Relaxed point defects in Sc3In2Cu5O10 (C2221)

Each is one defect in a periodic cell, named by the atoms that it adds and removes. Nearby atoms may have rearranged, and its site needn't be the most stable one. Unless it was free, the lattice is the bulk crystal's, which may come from another functional.

O in place of one Sc atom (Cu30In12O61Sc17, charge -2, atomic moments summing to 1 μB), loosely relaxed in r2SCAN:
120
Lattice="0 0 11.4432 -8.4624 -8.1329 0 8.4624 -8.1329 0" pbc="T T T"
Cu -0.915 -14.692 0.042
Cu 4.687 -11.375 0.039
Cu 4.686 -8.153 0.048
Cu -6.621 -8.134 0.01
Cu 1.841 -6.498 0.028
Cu -0.877 -4.97 0.02
Cu 4.757 -4.832 0.03
Cu 1.913 -3.208 0.043
Cu -0.918 -1.573 0.048
O -1.162 -9.099 1.506
O -1.041 -7.613 1.577
O -1.036 -11.742 1.722
O 2.198 -9.718 1.725
O 1.875 -13.07 1.774
O -3.898 -9.783 1.764
O -6.62 -8.215 1.826
O -3.733 -6.516 1.772
O 1.934 -6.478 1.84
O -0.914 -4.909 1.844
O 4.674 -4.889 1.839
O -0.89 -14.721 1.86
O 4.78 -11.415 1.851
O 4.746 -8.168 1.865
O 1.924 -3.262 1.853
O -0.961 -1.607 1.861
Sc -2.754 -8.242 2.721
In -5.635 -6.53 2.846
Sc -2.811 -4.925 2.838
Sc 0.015 -12.972 2.884
In -2.736 -11.351 2.851
In 2.77 -11.36 2.864
Sc -5.622 -9.773 2.904
Sc 5.626 -9.781 2.901
Sc 2.78 -8.185 2.86
Sc -8.453 -8.136 2.899
In 5.665 -6.519 2.901
Sc 2.866 -4.902 2.877
In 0.009 -3.252 2.868
In 0.081 -6.522 3.065
O -4.664 -8.16 3.848
O 0.927 -14.707 3.922
O -4.729 -11.409 3.9
O 3.823 -9.733 3.949
O 6.621 -8.213 3.948
O -1.928 -6.561 3.868
O 3.756 -6.503 3.936
O -4.628 -4.902 3.889
O -1.904 -3.298 3.915
O 0.961 -1.613 3.936
O -1.848 -13.052 3.971
O 1.045 -11.659 3.987
O -2.185 -9.688 3.98
O 1.109 -8.044 3.982
O 1.016 -4.817 3.967
Cu 0.921 -14.7 5.74
Cu -4.67 -11.387 5.71
Cu -2.154 -9.713 5.745
Cu -4.618 -8.132 5.672
Cu -2.011 -6.562 5.676
Cu -4.683 -4.887 5.704
Cu -1.855 -3.251 5.729
Cu -1.908 -13.078 5.776
Cu 1.055 -11.52 5.754
Cu 3.754 -9.703 5.761
Cu 1.126 -8.068 5.76
Cu 6.634 -8.138 5.763
Cu 3.74 -6.56 5.764
Cu 0.989 -4.779 5.776
Cu 0.87 -1.625 5.756
O -4.676 -11.387 7.541
O -1.926 -9.77 7.549
O -4.7 -8.083 7.505
O -1.873 -6.503 7.498
O -4.73 -4.865 7.533
O 0.948 -14.686 7.568
O -1.932 -13.022 7.596
O 0.979 -11.387 7.564
O 3.738 -9.738 7.589
O 0.996 -8.085 7.573
O 6.608 -8.083 7.593
O 3.784 -6.539 7.601
O 0.918 -4.824 7.589
O -1.835 -3.232 7.562
O 0.877 -1.62 7.584
Sc -2.83 -8.125 8.492
Sc -5.641 -6.495 8.55
Sc 0.009 -6.483 8.492
Sc 0 -16.256 8.626
In 0.003 -13.021 8.597
Sc -2.822 -11.375 8.599
Sc 2.829 -11.378 8.578
In -5.645 -9.736 8.561
In 0.006 -9.746 8.553
In 5.646 -9.738 8.62
Sc 2.826 -8.127 8.637
Sc 5.642 -6.502 8.626
In -2.819 -4.878 8.58
In 2.832 -4.878 8.628
Sc 0.001 -3.23 8.64
O -0.968 -8.059 9.49
O -0.956 -14.668 9.65
O 1.943 -13.02 9.588
O -0.966 -11.362 9.596
O 4.68 -11.39 9.647
O 1.914 -9.766 9.591
O -3.724 -9.723 9.575
O -6.584 -8.077 9.619
O -3.776 -6.555 9.573
O 1.829 -6.525 9.635
O -0.894 -4.887 9.628
O 4.75 -4.861 9.646
O 4.685 -8.086 9.659
O 1.865 -3.226 9.657
O -0.899 -1.616 9.663
Cu -1.006 -7.597 11.229
Cu 1.917 -13.074 11.407
Cu -1.023 -11.554 11.404
Cu -3.837 -9.77 11.396
Cu 2.091 -9.77 11.4
Cu -3.734 -6.56 11.398

O in place of one Sc atom (Cu30In12O61Sc17, charge -4, atomic moments summing to 1 μB), relaxed in r2SCAN:
120
Lattice="0 0 11.4432 -8.4624 -8.1329 0 8.4624 -8.1329 0" pbc="T T T"
Cu 1.936 -13.163 0.046
Cu -3.75 -9.74 0.036
Cu 1.888 -9.56 0.034
Cu -0.95 -8.186 0.036
Cu -6.611 -8.142 0.013
Cu 4.633 -8.135 0.017
Cu -3.788 -6.534 0.046
Cu -1.042 -4.819 0.024
Cu 1.875 -3.271 0.021
Cu -1.034 -1.694 0.029
Cu 4.8 -11.391 0.063
O -1.033 -14.928 1.716
O -1.013 -11.125 1.747
O 1.984 -13.13 1.848
O -6.592 -8.245 1.819
O 4.641 -8.204 1.845
O 1.921 -6.519 1.814
O -1.014 -4.904 1.848
O 4.637 -4.9 1.766
O 1.907 -3.291 1.829
O 4.733 -11.42 1.909
O -3.81 -9.737 1.854
O 1.822 -9.653 1.87
O -0.985 -8.152 1.855
O -3.747 -6.532 1.875
O -0.999 -1.673 1.851
Sc -0.024 -16.237 2.84
In 2.707 -11.442 2.811
In 5.701 -6.517 2.846
Sc 2.839 -4.91 2.843
In -2.758 -11.43 2.853
Sc -0.008 -9.854 2.937
Sc -5.658 -9.78 2.89
Sc 5.601 -9.784 2.884
Sc -2.832 -8.158 2.866
Sc 2.806 -8.172 2.92
In -0.017 -6.531 2.85
Sc -2.9 -4.902 2.928
In -0.018 -3.273 2.874
In -5.719 -6.528 2.981
O -4.755 -11.413 3.873
O 3.77 -9.749 3.943
O -4.674 -8.215 3.936
O 6.577 -8.235 3.936
O 0.935 -8.11 3.914
O -1.944 -6.519 3.934
O 3.711 -6.518 3.873
O 0.967 -4.91 3.923
O -1.931 -3.292 3.917
O 0.952 -1.675 3.907
O 0.975 -14.988 4.024
O -2.101 -13.04 3.98
O -1.903 -9.697 3.95
O -4.682 -4.881 4.037
O 1.048 -11.115 4.077
Cu -4.689 -11.4 5.687
Cu 6.641 -8.154 5.747
Cu 0.916 -8.067 5.716
Cu 3.782 -6.493 5.683
Cu -1.854 -3.254 5.713
Cu 0.873 -1.616 5.729
Cu 0.947 -14.914 5.786
Cu -2.091 -13.032 5.758
Cu 3.627 -9.858 5.776
Cu -1.983 -9.646 5.758
Cu -4.631 -8.175 5.757
Cu -1.91 -6.584 5.754
Cu 0.903 -4.932 5.75
Cu 1.143 -11.258 5.859
Cu -4.802 -4.762 5.861
O -4.695 -11.379 7.524
O 0.897 -8.034 7.529
O 3.78 -6.524 7.511
O -1.819 -3.261 7.521
O 0.924 -14.739 7.581
O -1.956 -13.009 7.572
O 3.664 -9.82 7.627
O -1.965 -9.734 7.581
O -4.668 -8.12 7.581
O 6.588 -8.103 7.57
O -1.882 -6.566 7.587
O 0.86 -4.885 7.574
O 0.869 -1.646 7.566
O 1.045 -11.387 7.695
O -4.805 -4.828 7.695
In -0.023 -13.031 8.539
In 5.614 -9.755 8.541
In -0.021 -9.738 8.549
Sc 2.804 -8.14 8.49
Sc -2.836 -11.384 8.591
In -5.664 -9.76 8.581
Sc -5.664 -6.515 8.557
Sc -0.019 -6.503 8.65
Sc 5.615 -6.517 8.589
In -2.84 -4.892 8.557
In 2.796 -4.895 8.557
Sc -0.027 -3.255 8.618
Sc -0.02 -0.021 8.636
Sc -2.844 -8.13 8.667
Sc 2.774 -11.388 9.117
O -1.005 -14.678 9.578
O 1.79 -13.24 9.641
O -1.004 -11.386 9.597
O 4.844 -11.381 9.639
O -3.752 -9.78 9.644
O 1.814 -9.523 9.614
O -6.615 -8.135 9.628
O -0.98 -8.099 9.646
O 4.643 -8.083 9.615
O 1.861 -6.535 9.601
O -0.924 -4.879 9.641
O 4.705 -4.877 9.584
O 1.843 -3.266 9.636
O -0.927 -1.643 9.637
O -3.812 -6.551 9.653
O 2.649 -11.388 11.175
Cu -1.013 -14.789 11.391
Cu -1.055 -11.228 11.412
Cu 1.95 -6.636 11.434
Cu 4.665 -4.885 11.401

O in place of one In atom (Cu30In11O61Sc18, charge -1), loosely relaxed in r2SCAN:
120
Lattice="0 0 11.4432 -8.4624 -8.1329 0 8.4624 -8.1329 0" pbc="T T T"
Cu -0.953 -11.369 0.015
Cu 4.674 -11.384 0.036
Cu 4.623 -8.11 0.032
Cu 4.675 -4.876 0.002
Cu -0.9 -1.573 0.006
O -1.225 -8.453 1.67
O 2.331 -6.427 1.676
O -1.106 -4.694 1.739
O -0.922 -14.638 1.799
O 1.836 -13.005 1.774
O -0.9 -11.391 1.818
O 4.695 -11.367 1.843
O -3.834 -9.714 1.791
O 1.877 -9.732 1.797
O -6.624 -8.153 1.77
O 4.697 -8.174 1.839
O -3.748 -6.492 1.773
O 4.726 -4.827 1.819
O 1.922 -3.225 1.771
O -0.962 -1.572 1.817
Sc -0.009 -12.997 2.836
In -2.805 -11.324 2.848
Sc -5.655 -9.761 2.822
Sc -0.022 -9.636 2.794
Sc 2.745 -8.058 2.821
Sc 8.452 -8.138 2.833
In -5.638 -6.502 2.823
In -0.005 -3.318 2.849
In 2.803 -11.341 2.901
Sc 5.634 -9.771 2.861
Sc -2.78 -8.079 2.867
In 5.612 -6.5 2.864
Sc -2.753 -4.915 2.855
Sc 2.761 -4.89 2.878
O 0.718 -7.734 3.381
O 0.892 -14.639 3.862
O -1.846 -13.011 3.921
O 0.868 -11.438 3.873
O -4.706 -11.34 3.868
O -1.849 -9.702 3.934
O 3.841 -9.707 3.92
O -4.742 -8.177 3.862
O 6.609 -8.151 3.897
O -4.721 -4.86 3.896
O -1.933 -3.222 3.928
O 0.942 -1.562 3.859
O -2.221 -6.494 3.98
O 3.719 -6.507 3.951
O 1.119 -4.651 3.996
O 1.318 -8.801 4.241
Cu 0.912 -14.688 5.675
Cu -1.866 -13.013 5.734
Cu 0.861 -11.388 5.684
Cu -4.724 -11.33 5.674
Cu -1.916 -9.709 5.74
Cu 3.781 -9.658 5.735
Cu -4.67 -8.119 5.671
Cu 6.615 -8.137 5.712
Cu -2.11 -6.51 5.75
Cu -4.688 -4.885 5.704
Cu -1.919 -3.184 5.729
Cu 0.891 -1.597 5.673
Cu 3.754 -6.568 5.76
Cu 0.999 -4.717 5.759
Cu 1.156 -8.389 5.96
O 0.947 -14.671 7.508
O -4.675 -11.367 7.505
O 0.941 -11.364 7.52
O -4.697 -8.077 7.503
O 6.582 -8.081 7.544
O -4.748 -4.86 7.527
O 0.877 -1.612 7.51
O -1.939 -13.002 7.556
O -1.931 -9.764 7.559
O 3.718 -9.727 7.567
O 3.782 -6.552 7.581
O -1.865 -6.51 7.56
O 0.869 -4.866 7.569
O -1.878 -3.22 7.552
O 0.939 -8.067 7.695
Sc 2.81 -11.373 8.546
In -5.653 -9.729 8.54
Sc -2.836 -8.117 8.532
Sc 8.451 -8.123 8.549
Sc -5.654 -6.491 8.545
In 2.818 -4.864 8.542
In -0.009 -13.017 8.558
Sc -2.838 -11.372 8.586
In -0.02 -9.753 8.63
In 5.631 -9.729 8.614
Sc 2.819 -8.12 8.649
Sc -0.028 -6.472 8.628
Sc 5.636 -6.492 8.591
In -2.843 -4.869 8.59
Sc -0.013 -3.224 8.573
O -0.962 -14.673 9.601
O 1.911 -13.002 9.577
O -0.987 -11.392 9.635
O 4.645 -11.375 9.644
O 1.928 -9.78 9.619
O -3.738 -9.737 9.587
O -6.614 -8.077 9.571
O -1.008 -8.078 9.586
O -3.811 -6.543 9.581
O 1.861 -6.493 9.598
O 4.726 -4.86 9.616
O -0.919 -4.835 9.605
O 1.848 -3.222 9.588
O -0.895 -1.597 9.618
O 4.685 -8.074 9.65
Cu -0.926 -14.692 11.427
Cu 1.864 -13.003 11.402
Cu 1.955 -9.761 11.435
Cu -3.721 -9.678 11.418
Cu -1.227 -8.307 11.367
Cu -6.638 -8.133 11.396
Cu -3.753 -6.561 11.406
Cu 2.215 -6.462 11.374
Cu -1.026 -4.707 11.416
Cu 1.883 -3.216 11.41

O in place of one In atom (Cu30In11O61Sc18, charge -3), loosely relaxed in r2SCAN:
120
Lattice="0 0 11.4432 -8.4624 -8.1329 0 8.4624 -8.1329 0" pbc="T T T"
Cu -0.906 -14.696 0.006
Cu -0.947 -11.37 0.028
Cu 4.707 -11.354 0.025
Cu 4.667 -8.137 0.007
O -1.13 -4.511 1.638
O -1.084 -8.536 1.686
O 2.174 -6.511 1.739
O -0.9 -14.644 1.822
O 1.847 -13.041 1.787
O -0.895 -11.442 1.842
O 4.713 -11.373 1.832
O -3.795 -9.706 1.81
O 1.874 -9.732 1.777
O -6.602 -8.152 1.804
O 4.725 -8.188 1.822
O -3.766 -6.508 1.796
O 4.718 -4.856 1.807
O 1.941 -3.228 1.769
O -0.943 -1.551 1.822
In 2.816 -11.352 2.85
Sc -5.626 -9.777 2.843
Sc 5.648 -9.776 2.847
Sc -2.717 -8.092 2.792
Sc -2.726 -4.914 2.793
Sc 2.747 -4.928 2.836
Sc 0.007 -0.01 2.842
Sc 0.005 -13.008 2.851
In -2.801 -11.349 2.854
Sc 0.017 -9.674 2.879
Sc 2.749 -8.083 2.855
In -5.62 -6.517 2.901
In 5.623 -6.516 2.855
In 0.02 -3.317 2.862
O -1.446 -6.488 3.377
O 0.896 -14.647 3.902
O -1.839 -13.027 3.932
O -4.696 -11.372 3.866
O 0.903 -11.429 3.878
O -1.866 -9.701 3.944
O 3.825 -9.714 3.887
O -4.736 -8.216 3.896
O 6.618 -8.166 3.903
O 3.745 -6.503 3.925
O -4.722 -4.829 3.902
O -1.925 -3.252 3.914
O 0.958 -1.574 3.862
O 1.11 -8.397 3.976
O 1.129 -4.681 3.975
O -2.676 -6.515 4.233
Cu 0.9 -14.695 5.718
Cu -4.678 -11.377 5.679
Cu 0.965 -11.394 5.687
Cu 3.743 -9.709 5.7
Cu -4.667 -8.175 5.713
Cu 6.641 -8.131 5.72
Cu 3.759 -6.573 5.735
Cu -4.703 -4.856 5.723
Cu 1.041 -4.772 5.746
Cu -1.909 -3.236 5.714
Cu 0.928 -1.569 5.679
Cu -1.866 -13.033 5.751
Cu -1.943 -9.721 5.756
Cu 1.114 -8.258 5.752
Cu -2.267 -6.591 5.957
O 0.965 -14.685 7.545
O -4.647 -11.393 7.518
O 0.985 -11.403 7.52
O 3.745 -9.77 7.536
O -4.65 -8.107 7.548
O -1.861 -3.249 7.538
O 0.914 -1.607 7.514
O -1.901 -13.022 7.573
O -1.928 -9.767 7.579
O 0.989 -8.093 7.564
O 6.627 -8.094 7.551
O 3.821 -6.559 7.56
O -4.713 -4.882 7.553
O 0.932 -4.899 7.557
O -1.843 -6.556 7.686
In 0.018 -9.763 8.548
Sc -5.629 -6.515 8.54
Sc 0.021 -3.256 8.517
In 0.016 -13.03 8.596
Sc -2.809 -11.397 8.588
Sc 2.84 -11.389 8.564
In -5.627 -9.752 8.553
In 5.66 -9.746 8.584
Sc -8.445 -8.142 8.592
Sc 2.848 -8.146 8.572
Sc 0.04 -6.512 8.606
Sc 5.661 -6.517 8.594
In -2.813 -4.88 8.637
In 2.847 -4.897 8.568
Sc -2.808 -8.153 8.661
O -0.941 -14.691 9.622
O 1.945 -13.024 9.584
O -0.951 -11.387 9.632
O 4.675 -11.372 9.636
O -3.723 -9.79 9.617
O 1.945 -9.777 9.576
O -6.583 -8.094 9.597
O -0.916 -8.12 9.588
O 4.703 -8.102 9.617
O -3.809 -6.553 9.615
O 1.898 -6.558 9.59
O -0.853 -4.86 9.551
O 4.759 -4.889 9.606
O 1.866 -3.246 9.578
O -0.868 -1.638 9.601
Cu -0.957 -4.618 11.337
Cu 1.898 -13.061 11.409
Cu -3.722 -9.702 11.442
Cu 1.931 -9.725 11.403
Cu -1.038 -8.359 11.378
Cu -6.6 -8.111 11.429
Cu -3.825 -6.589 11.434
Cu 2.083 -6.581 11.405
Cu 4.71 -4.897 11.431
Cu 1.88 -3.238 11.406
Cu -0.878 -1.627 11.442

O in place of one In atom (Cu30In11O61Sc18, charge -2, atomic moments summing to 1 μB), loosely relaxed in r2SCAN:
120
Lattice="0 0 11.4432 -8.4624 -8.1329 0 8.4624 -8.1329 0" pbc="T T T"
Cu -0.904 -14.696 0.008
Cu -0.941 -11.357 0.03
Cu 4.711 -11.359 0.022
Cu 4.662 -8.132 0.011
Cu -0.875 -1.64 0.004
O -1.127 -4.517 1.638
O -1.081 -8.534 1.679
O 2.185 -6.513 1.738
O -0.901 -14.645 1.822
O 1.847 -13.038 1.786
O -0.893 -11.438 1.842
O 4.715 -11.372 1.827
O -3.792 -9.706 1.807
O 1.874 -9.728 1.773
O -6.604 -8.157 1.803
O 4.726 -8.189 1.823
O -3.769 -6.506 1.79
O 4.719 -4.853 1.808
O 1.938 -3.233 1.771
O -0.942 -1.558 1.824
In 2.813 -11.35 2.848
Sc -5.626 -9.776 2.843
Sc -2.72 -8.091 2.787
Sc -2.738 -4.914 2.801
Sc 2.756 -4.927 2.839
Sc 0.006 -0.008 2.846
Sc 0.006 -13.01 2.854
In -2.798 -11.347 2.861
Sc 5.649 -9.774 2.857
Sc 0.019 -9.673 2.885
Sc 2.751 -8.087 2.861
In -5.623 -6.518 2.899
In 5.626 -6.515 2.859
In 0.019 -3.317 2.872
O -1.441 -6.484 3.372
O 0.897 -14.647 3.904
O -1.839 -13.026 3.934
O -4.697 -11.372 3.868
O 0.901 -11.425 3.877
O -1.865 -9.695 3.943
O 3.823 -9.718 3.888
O -4.73 -8.215 3.892
O 6.618 -8.168 3.905
O 3.745 -6.504 3.927
O -4.721 -4.828 3.898
O -1.925 -3.257 3.914
O 0.96 -1.576 3.865
O 1.109 -8.391 3.977
O 1.13 -4.688 3.973
O -2.667 -6.517 4.229
Cu 0.901 -14.694 5.719
Cu -4.682 -11.378 5.681
Cu 0.966 -11.391 5.685
Cu 3.738 -9.706 5.7
Cu -4.657 -8.173 5.708
Cu 6.64 -8.132 5.722
Cu 3.757 -6.574 5.736
Cu -4.707 -4.849 5.718
Cu 1.065 -4.762 5.741
Cu -1.907 -3.24 5.713
Cu 0.931 -1.569 5.68
Cu -1.867 -13.034 5.751
Cu -1.938 -9.709 5.753
Cu 1.115 -8.261 5.751
Cu -2.26 -6.606 5.954
O 0.964 -14.687 7.546
O -4.65 -11.392 7.517
O 0.984 -11.403 7.518
O 3.744 -9.771 7.535
O -4.652 -8.108 7.543
O -4.717 -4.881 7.547
O -1.859 -3.251 7.536
O 0.911 -1.61 7.513
O -1.903 -13.022 7.574
O -1.929 -9.767 7.575
O 0.987 -8.091 7.563
O 6.624 -8.095 7.553
O 3.818 -6.559 7.561
O 0.932 -4.901 7.552
O -1.836 -6.556 7.682
In 0.018 -9.766 8.543
Sc -5.632 -6.513 8.54
Sc 0.022 -3.253 8.512
In 0.015 -13.029 8.594
Sc -2.807 -11.397 8.585
Sc 2.836 -11.391 8.561
In -5.631 -9.754 8.555
In 5.66 -9.745 8.583
Sc -2.811 -8.152 8.65
Sc -8.447 -8.142 8.591
Sc 2.849 -8.148 8.568
Sc 0.041 -6.512 8.606
Sc 5.66 -6.516 8.593
In -2.818 -4.883 8.624
In 2.848 -4.897 8.569
O -0.943 -14.692 9.625
O 1.944 -13.023 9.587
O -0.952 -11.385 9.635
O 4.677 -11.373 9.636
O -3.723 -9.788 9.617
O 1.944 -9.776 9.578
O -6.583 -8.096 9.599
O -0.918 -8.124 9.589
O 4.7 -8.103 9.623
O -3.807 -6.553 9.612
O 1.899 -6.56 9.6
O -0.86 -4.857 9.561
O 4.757 -4.887 9.611
O 1.862 -3.252 9.585
O -0.869 -1.644 9.609
Cu -0.989 -4.576 11.34
Cu 1.896 -13.057 11.41
Cu -3.719 -9.702 11.441
Cu 1.928 -9.716 11.403
Cu -1.051 -8.4 11.372
Cu -6.605 -8.12 11.429
Cu -3.835 -6.582 11.429
Cu 2.13 -6.59 11.409
Cu 4.701 -4.885 11.435
Cu 1.875 -3.243 11.41

Cu in place of one O atom (Cu31In12O59Sc18, charge +1), loosely relaxed in r2SCAN:
120
Lattice="0 0 11.4432 -8.4624 -8.1329 0 8.4624 -8.1329 0" pbc="T T T"
Cu 2.732 -13.239 0.036
Cu -1.039 -11.324 0.041
Cu 4.638 -8.141 0.039
Cu 1.923 -6.579 0.016
Cu 4.683 -4.882 0.027
Cu 1.901 -3.207 0.033
Cu -0.911 -1.569 0.03
Cu -0.852 -14.578 0.132
Cu 0.773 -12.625 0.978
O 4.786 -11.392 1.78
O -3.801 -9.714 1.798
O 1.816 -9.694 1.793
O -6.668 -8.197 1.793
O -0.966 -8.212 1.803
O -3.639 -6.515 1.765
O 1.93 -6.518 1.842
O -0.979 -4.879 1.791
O 4.654 -4.896 1.845
O -0.831 -11.515 1.875
O 4.66 -8.183 1.861
O 1.916 -3.247 1.852
O -0.981 -1.553 1.852
O -0.883 -14.537 1.97
In -5.696 -6.435 2.588
In 2.779 -11.437 2.657
In -2.869 -11.373 2.828
In -0.009 -6.526 2.817
In -0.007 -3.242 2.844
Sc -0.004 -9.757 2.872
Sc 5.614 -9.776 2.889
Sc -5.66 -9.732 2.885
Sc 2.805 -8.155 2.906
Sc -2.845 -8.13 2.861
Sc 8.445 -8.135 2.898
In 5.592 -6.537 2.888
Sc -2.827 -4.887 2.878
Sc 2.786 -4.88 2.901
Sc -0.149 -13.055 3.381
O -4.723 -8.091 3.821
O -4.741 -4.891 3.82
O 0.975 -14.652 3.927
O -4.768 -11.365 3.893
O 0.942 -11.4 3.921
O -1.872 -9.759 3.854
O 3.73 -9.806 3.852
O 0.931 -8.19 3.898
O 6.582 -8.171 3.932
O -1.923 -6.521 3.864
O 3.68 -6.522 3.937
O 0.937 -4.893 3.921
O -1.925 -3.265 3.876
O 0.946 -1.576 3.915
O -2.041 -12.997 4.047
Cu -4.684 -11.386 5.709
Cu 3.709 -9.811 5.687
Cu -1.918 -9.743 5.681
Cu -4.712 -8.056 5.662
Cu 0.974 -8.134 5.721
Cu -1.866 -6.592 5.68
Cu -4.807 -4.892 5.663
Cu -1.845 -3.228 5.689
Cu 0.904 -1.57 5.742
Cu 1.055 -14.682 5.762
Cu 1.036 -11.435 5.752
Cu 6.621 -8.125 5.765
Cu 3.753 -6.546 5.768
Cu 0.933 -4.901 5.753
Cu -2.001 -13.018 5.865
O -4.649 -11.397 7.534
O -1.903 -9.782 7.511
O 3.74 -9.768 7.525
O -4.661 -8.092 7.496
O 0.982 -8.094 7.542
O -1.818 -6.562 7.504
O -4.734 -4.877 7.493
O -1.815 -3.226 7.512
O 0.964 -14.662 7.588
O 0.98 -11.425 7.577
O 6.63 -8.054 7.595
O 3.832 -6.539 7.592
O 0.923 -4.874 7.574
O 0.9 -1.611 7.564
O -1.871 -13.032 7.671
Sc -2.8 -8.142 8.517
Sc -5.616 -6.503 8.537
In -2.796 -4.893 8.487
Sc -2.807 -11.383 8.593
Sc 2.847 -11.396 8.579
In 0.017 -9.751 8.562
In -5.621 -9.744 8.552
In 5.663 -9.739 8.574
Sc -8.441 -8.13 8.622
Sc 2.843 -8.138 8.567
Sc 0.023 -6.505 8.591
In 2.833 -4.891 8.611
Sc 0.02 -3.247 8.604
In 0.059 -13.027 8.718
Sc 5.661 -6.506 8.684
O 4.712 -11.409 9.589
O 1.947 -9.767 9.594
O -3.698 -9.736 9.592
O -6.557 -8.085 9.597
O -0.959 -8.1 9.596
O 1.874 -6.565 9.632
O -3.742 -6.542 9.571
O -0.904 -4.882 9.587
O 1.875 -3.232 9.647
O -0.882 -1.624 9.647
O -0.917 -14.679 9.74
O 2.042 -13.028 9.675
O -0.965 -11.347 9.668
O 4.683 -8.119 9.655
O 4.747 -4.857 9.658
Cu 4.757 -11.466 11.404
Cu -3.73 -9.702 11.413
Cu 1.882 -9.686 11.409
Cu -0.97 -8.156 11.42
Cu -6.629 -8.133 11.412
Cu -3.668 -6.495 11.391
Cu -0.968 -4.88 11.406

Cu in place of one O atom (Cu31In12O59Sc18, charge -1), loosely relaxed in r2SCAN:
120
Lattice="0 0 11.4432 -8.4624 -8.1329 0 8.4624 -8.1329 0" pbc="T T T"
Cu -1.071 -14.694 0.021
Cu 4.718 -8.066 0.047
Cu -1.011 -8.023 0.038
Cu 1.886 -6.474 0.037
Cu 4.672 -5.001 0.032
Cu -0.854 -4.903 0.039
Cu 1.89 -3.22 0.034
Cu -0.894 -1.555 0.027
Cu -0.196 -11.994 0.072
Cu 4.582 -11.389 0.053
Cu 1.903 -9.968 0.055
Cu 2.035 -12.4 0.963
O -0.966 -11.276 1.787
O 4.855 -11.316 1.845
O -3.804 -9.622 1.802
O -6.627 -8.117 1.774
O -3.603 -6.443 1.764
O 4.644 -4.86 1.847
O -0.947 -1.523 1.847
O -1.044 -14.648 1.869
O 1.838 -9.657 1.855
O -0.964 -8.098 1.857
O 4.666 -8.129 1.872
O 1.927 -6.451 1.86
O -0.887 -4.831 1.853
O 1.936 -3.186 1.852
In -5.663 -6.268 2.609
Sc -0.073 -12.94 2.735
In -2.837 -11.296 2.807
Sc -0.038 -9.728 2.846
Sc 0 -16.171 2.865
Sc 5.66 -9.716 2.876
Sc -5.637 -9.639 2.862
Sc 2.799 -8.108 2.866
Sc -2.841 -8.045 2.889
In 0.023 -6.484 2.925
Sc -2.762 -4.819 2.85
Sc 2.817 -4.815 2.894
In 0.031 -3.169 2.89
In 5.594 -6.478 2.973
In 2.849 -11.383 3.076
O 0.886 -14.517 3.797
O -4.741 -7.995 3.805
O -1.861 -12.929 3.901
O 0.794 -11.353 3.904
O -4.737 -11.297 3.884
O 3.79 -9.674 3.939
O -1.899 -9.646 3.92
O 0.964 -8.153 3.941
O 6.611 -8.147 3.942
O -1.897 -6.453 3.929
O 3.674 -6.471 3.949
O -1.874 -3.195 3.927
O 0.975 -1.493 3.898
O -4.495 -4.897 3.972
O 0.987 -4.82 3.955
Cu 0.884 -14.659 5.624
Cu -4.684 -8.03 5.63
Cu -1.889 -12.933 5.734
Cu -4.665 -11.387 5.702
Cu 0.795 -11.339 5.718
Cu 0.905 -1.565 5.714
Cu -1.891 -9.737 5.752
Cu 3.783 -9.644 5.767
Cu 0.993 -8.151 5.774
Cu 6.588 -8.197 5.757
Cu 3.673 -6.606 5.769
Cu -1.94 -6.498 5.756
Cu -4.479 -4.982 5.755
Cu 0.957 -4.873 5.775
Cu -1.857 -3.249 5.756
O 0.907 -14.747 7.454
O -4.646 -11.441 7.535
O 0.941 -11.382 7.53
O -4.647 -8.164 7.454
O -4.643 -4.9 7.545
O 0.887 -1.679 7.536
O -1.953 -13.048 7.556
O -1.907 -9.815 7.58
O 3.727 -9.782 7.587
O 6.568 -8.159 7.572
O 0.962 -8.148 7.61
O -1.839 -6.568 7.576
O 3.752 -6.61 7.592
O 0.905 -4.911 7.594
O -1.851 -3.285 7.589
Sc -5.634 -6.549 8.419
In -0.02 -13.049 8.547
In -5.631 -9.786 8.526
Sc -2.814 -8.177 8.546
Sc -0.015 -0.035 8.545
Sc 2.809 -11.461 8.554
In 5.631 -9.795 8.647
Sc 5.627 -6.551 8.58
Sc 0.004 -6.546 8.606
In 2.829 -4.921 8.609
Sc 0.003 -3.278 8.615
Sc -2.789 -11.423 8.67
In -0.014 -9.805 8.683
Sc 2.81 -8.196 8.654
In -2.801 -4.931 8.662
O 1.979 -13.131 9.405
O -0.994 -14.757 9.603
O -3.739 -9.777 9.602
O -6.594 -8.121 9.559
O -3.811 -6.624 9.573
O 1.866 -3.263 9.646
O -0.883 -1.65 9.646
O -0.973 -11.442 9.702
O 4.634 -11.432 9.67
O 1.936 -9.853 9.664
O -0.979 -8.11 9.652
O 4.677 -8.125 9.663
O 1.856 -6.576 9.656
O -0.876 -4.911 9.66
O 4.74 -4.935 9.651
Cu 1.165 -13.922 11.029
Cu -3.81 -9.627 11.418
Cu -6.627 -8.139 11.393
Cu -3.67 -6.618 11.394
